Relaxed structures from a DFT study of the etch step HF(g) → F (on 3 Y) + H (on 1 O) (HF splitting its H-F bond, starting over Y and O) on bare bixbyite Y2O3(111)

They can include metastable forms and reference structures, such as a clean host or a free molecule. Learned potentials proposed many of the starting structures, and made any amorphous part.

A slab (72 O and 48 Y atoms), relaxed in r2SCAN+rVV10 with the first 40 atoms held:
120
Lattice="14.9658 0 0 -7.4829 12.9608 0 0 0 22.5" pbc="T T F"
O -0.028 6.558 6
O -1.793 9.699 6
O 1.81 9.658 6
O 3.585 6.307 6.317
O -3.818 6.697 6.316
O 0.222 12.912 6.317
O 9.199 3.11 6.449
O 7.665 6.412 6.45
O 10.955 0.029 6.457
O 5.573 3.434 6.451
O 2.027 3.454 6.459
O 9.457 9.473 6.458
Y -0.003 8.639 6.75
Y 7.278 2.026 6.811
Y 9.565 5.29 6.811
Y 5.596 5.64 6.811
Y -1.866 5.791 6.893
Y 3.394 8.45 6.894
Y -1.538 11.675 6.894
Y 11.103 2.109 7.04
Y 3.754 2.286 7.041
Y 1.62 5.534 7.039
Y 7.582 8.562 7.041
Y -3.504 8.785 7.039
Y 1.873 11.597 7.039
Y 0.318 2.337 7.259
Y -5.621 11.512 7.259
Y 5.294 12.068 7.259
O 1.976 0.774 7.368
O 13.301 1.325 7.368
O 7.161 10.857 7.368
O 5.379 0.816 7.641
O 11.563 4.25 7.64
O 5.496 7.889 7.642
O -0.355 4.382 7.806
O 3.86 10.463 7.806
O -3.515 11.071 7.805
O -1.696 7.598 8.076
O 1.743 7.694 8.076
O -0.058 10.624 8.076
O 7.553 2.281 8.978
O 5.678 5.274 8.979
O 9.207 5.401 8.978
O 10.995 1.898 9.214
O 3.625 2.485 9.214
O 7.818 8.574 9.214
O 0.29 2.111 9.439
O 2.006 5.128 9.358
O -4.049 8.654 9.358
O -5.803 11.649 9.438
O 2.033 12.135 9.358
O 5.504 12.157 9.439
Y 2.135 0.875 9.834
Y 5.577 1.339 9.809
Y 13.134 1.412 9.834
Y 11.011 4.161 9.809
Y 5.85 7.456 9.81
Y 7.17 10.669 9.834
Y -0.003 4.319 10.018
Y 7.48 4.319 10.017
Y -3.745 10.799 10.018
Y 3.738 10.799 10.018
Y 9.109 1.181 10.225
Y 3.948 4.477 10.226
Y 1.826 7.226 10.201
Y 9.382 7.298 10.226
Y -2.142 7.762 10.201
Y 0.306 10.929 10.201
O -0.296 6.527 10.597
O 1.973 9.442 10.597
O -1.686 9.949 10.597
O -2.013 3.51 10.677
O 5.444 9.464 10.677
O -3.441 12.944 10.676
O 7.141 0.064 10.821
O 11.334 6.153 10.821
O 3.964 6.74 10.822
O 5.752 3.237 11.056
O 9.28 3.364 11.056
O 7.406 6.355 11.056
O 13.216 0.944 11.959
O 1.689 1.038 11.96
O 7.534 10.974 11.959
O 0.348 4.256 12.23
O -3.975 10.527 12.23
O 3.617 11.135 12.23
O 9.462 0.748 12.394
O 3.396 4.387 12.394
O 9.581 7.822 12.394
O 1.658 7.313 12.668
O -1.983 7.863 12.668
O 0.314 10.741 12.668
Y -0.324 6.301 12.777
Y 2.182 9.531 12.777
Y -1.868 10.086 12.776
Y 7.377 0.076 12.994
Y -1.627 3.103 12.996
Y 11.205 6.352 12.994
Y 3.856 6.529 12.995
Y 5.603 10.001 12.996
Y -3.986 12.813 12.996
Y 11.565 0.188 13.141
Y 1.86 2.845 13.14
Y 9.014 9.922 13.14
Y 9.363 2.998 13.223
Y 5.394 3.348 13.224
Y 7.682 6.61 13.224
Y 7.48 12.959 13.286
O 7.294 2.225 13.586
O -2.033 5.183 13.577
O 9.386 5.204 13.586
O 5.76 5.527 13.585
O 4.004 8.609 13.577
O -1.981 12.125 13.577
O 3.811 1.94 13.718
O 11.374 2.331 13.717
O 7.254 8.685 13.717
O 0.022 2.079 14.035
O -5.697 11.897 14.035
O 5.666 11.94 14.035

A slab (1 F, 1 H, 72 O and 48 Y atoms), relaxed in r2SCAN+rVV10 with the first 40 atoms held:
122
Lattice="14.9658 0 0 -7.4829 12.9608 0 0 0 22.5" pbc="T T F"
O -0.028 6.558 6
O -1.793 9.699 6
O 1.81 9.658 6
O 3.585 6.307 6.317
O -3.818 6.697 6.316
O 0.222 12.912 6.317
O 9.199 3.11 6.449
O 7.665 6.412 6.45
O 10.955 0.029 6.457
O 5.573 3.434 6.451
O 2.027 3.454 6.459
O 9.457 9.473 6.458
Y -0.003 8.639 6.75
Y 7.278 2.026 6.811
Y 9.565 5.29 6.811
Y 5.596 5.64 6.811
Y -1.866 5.791 6.893
Y 3.394 8.45 6.894
Y -1.538 11.675 6.894
Y 11.103 2.109 7.04
Y 3.754 2.286 7.041
Y 1.62 5.534 7.039
Y 7.582 8.562 7.041
Y -3.504 8.785 7.039
Y 1.873 11.597 7.039
Y 0.318 2.337 7.259
Y -5.621 11.512 7.259
Y 5.294 12.068 7.259
O 1.976 0.774 7.368
O 13.301 1.325 7.368
O 7.161 10.857 7.368
O 5.379 0.816 7.641
O 11.563 4.25 7.64
O 5.496 7.889 7.642
O -0.355 4.382 7.806
O 3.86 10.463 7.806
O -3.515 11.071 7.805
O -1.696 7.598 8.076
O 1.743 7.694 8.076
O -0.058 10.624 8.076
O 7.53 2.298 8.967
O 5.664 5.275 8.976
O 9.206 5.41 8.97
O 11.007 1.902 9.208
O 3.627 2.484 9.217
O 7.819 8.571 9.209
O 2.04 12.13 9.346
O 1.995 5.139 9.379
O -4.059 8.653 9.353
O -5.809 11.654 9.439
O 5.52 12.149 9.434
O 0.274 2.101 9.454
Y 2.142 0.885 9.819
Y 5.598 1.322 9.837
Y 11.013 4.162 9.806
Y 5.848 7.44 9.798
Y 7.174 10.666 9.805
Y 13.112 1.386 9.888
Y -0.008 4.322 10.03
Y 7.474 4.324 10.005
Y -3.746 10.798 10.01
Y 3.735 10.805 10.009
Y 9.094 1.19 10.173
Y 3.939 4.478 10.231
Y 1.826 7.267 10.227
Y 9.383 7.296 10.22
Y -2.144 7.761 10.196
Y 0.298 10.927 10.21
O -0.291 6.536 10.611
O -1.718 9.94 10.563
O 12.943 3.482 10.719
O 5.465 9.443 10.662
O 2.015 9.474 10.651
O -3.45 12.948 10.685
O 11.333 6.152 10.819
O 3.96 6.745 10.831
O 7.176 0.057 10.854
O 9.271 3.403 11.025
O 5.753 3.24 11.058
O 7.403 6.361 11.053
O 13.134 0.859 12.045
O 1.685 1.059 11.956
O 7.5 10.999 11.959
O 0.34 4.259 12.247
O -3.985 10.55 12.229
O 3.764 11.143 12.208
O 9.518 0.851 12.264
O 3.39 4.391 12.4
O 9.577 7.839 12.388
O 0.248 10.66 12.529
O 1.651 7.367 12.718
O -1.997 7.859 12.666
Y -0.321 6.315 12.79
Y -1.871 10.085 12.752
Y 2.203 9.676 12.875
Y 5.615 9.922 12.887
Y -1.67 3.084 13.021
Y 11.206 6.361 12.989
Y 3.828 6.536 12.999
Y -3.932 12.824 12.997
Y 1.868 2.872 13.149
Y 9.019 9.944 13.123
Y 0.084 12.921 13.105
Y 0.046 0.059 13.173
Y 9.345 3.022 13.192
Y 5.428 3.325 13.224
Y 7.677 6.611 13.216
Y 11.331 0.166 13.252
O 7.328 2.185 13.582
O -2.045 5.176 13.579
O 9.374 5.223 13.579
O 5.759 5.523 13.578
O 4.034 8.622 13.566
O -1.922 12.134 13.561
O 3.812 1.95 13.719
O 7.258 8.703 13.714
O 11.332 2.319 13.779
O 0.018 2.066 14.029
O -5.712 11.928 14.01
F 2.01 11.946 14.247
O 5.691 11.891 14.258
H 5.804 11.733 15.2

A slab (1 F, 1 H, 72 O and 48 Y atoms), relaxed in r2SCAN+rVV10 with the first 40 atoms held:
122
Lattice="14.9658 0 0 -7.4829 12.9608 0 0 0 22.5" pbc="T T F"
O -0.028 6.558 6
O -1.793 9.699 6
O 1.81 9.658 6
O 3.585 6.307 6.317
O -3.818 6.697 6.316
O 0.222 12.912 6.317
O 9.199 3.11 6.449
O 7.665 6.412 6.45
O 10.955 0.029 6.457
O 5.573 3.434 6.451
O 2.027 3.454 6.459
O 9.457 9.473 6.458
Y -0.003 8.639 6.75
Y 7.278 2.026 6.811
Y 9.565 5.29 6.811
Y 5.596 5.64 6.811
Y -1.866 5.791 6.893
Y 3.394 8.45 6.894
Y -1.538 11.675 6.894
Y 11.103 2.109 7.04
Y 3.754 2.286 7.041
Y 1.62 5.534 7.039
Y 7.582 8.562 7.041
Y -3.504 8.785 7.039
Y 1.873 11.597 7.039
Y 0.318 2.337 7.259
Y -5.621 11.512 7.259
Y 5.294 12.068 7.259
O 1.976 0.774 7.368
O 13.301 1.325 7.368
O 7.161 10.857 7.368
O 5.379 0.816 7.641
O 11.563 4.25 7.64
O 5.496 7.889 7.642
O -0.355 4.382 7.806
O 3.86 10.463 7.806
O -3.515 11.071 7.805
O -1.696 7.598 8.076
O 1.743 7.694 8.076
O -0.058 10.624 8.076
O 7.548 2.284 8.975
O 5.662 5.276 8.975
O 9.206 5.41 8.968
O 11.004 1.916 9.21
O 3.632 2.479 9.221
O 7.819 8.569 9.21
O 1.998 5.136 9.37
O -4.058 8.648 9.353
O -5.805 11.653 9.435
O 2.042 12.132 9.355
O 5.515 12.156 9.443
O 0.27 2.104 9.455
Y 2.137 0.878 9.835
Y 5.605 1.315 9.84
Y 11.008 4.173 9.794
Y 5.844 7.453 9.808
Y 7.173 10.665 9.824
Y 13.102 1.39 9.886
Y 0.001 4.325 10.006
Y 7.464 4.326 9.989
Y -3.752 10.796 10.011
Y 3.737 10.782 10.007
Y 9.118 1.185 10.208
Y 3.939 4.474 10.228
Y 1.826 7.262 10.225
Y 9.376 7.298 10.221
Y -2.146 7.761 10.193
Y 0.302 10.923 10.211
O -0.294 6.529 10.615
O 1.998 9.456 10.641
O -1.717 9.936 10.566
O -2.016 3.512 10.69
O 5.462 9.452 10.664
O -3.44 12.94 10.683
O 11.331 6.151 10.82
O 3.956 6.739 10.83
O 7.209 0.064 10.881
O 9.262 3.42 11.04
O 5.755 3.237 11.056
O 7.402 6.353 11.053
O 1.68 1.04 11.962
O 7.537 10.983 11.954
O 13.052 0.982 12.061
O 0.323 4.238 12.243
O -3.982 10.539 12.232
O 3.691 11.124 12.187
O 9.586 0.93 12.332
O 3.382 4.376 12.397
O 9.581 7.82 12.392
O 0.243 10.656 12.527
O 1.637 7.341 12.715
O -1.996 7.845 12.681
Y -0.33 6.313 12.788
Y -1.874 10.085 12.756
Y -1.559 3.1 12.939
Y 2.189 9.643 12.875
Y 11.199 6.359 12.986
Y 3.831 6.539 13.001
Y 5.625 9.971 12.973
Y -3.95 12.811 13
Y 9.021 9.935 13.14
Y 0.101 12.899 13.115
Y 1.872 2.833 13.15
Y 9.253 3.021 13.174
Y 5.396 3.327 13.217
Y 7.672 6.61 13.22
Y 7.451 12.947 13.283
Y 3.938 12.959 13.31
O 7.31 2.196 13.58
O -2.065 5.134 13.584
O 9.381 5.2 13.609
O 5.755 5.513 13.576
O 4.014 8.613 13.567
O -1.911 12.137 13.555
O 3.808 1.937 13.733
O 7.271 8.679 13.718
O 0.011 2.076 14.039
O -5.7 11.914 14.026
O 11.331 2.341 14.092
O 5.679 11.886 14.059
F 1.984 11.927 14.253
H 11.496 2.696 14.972
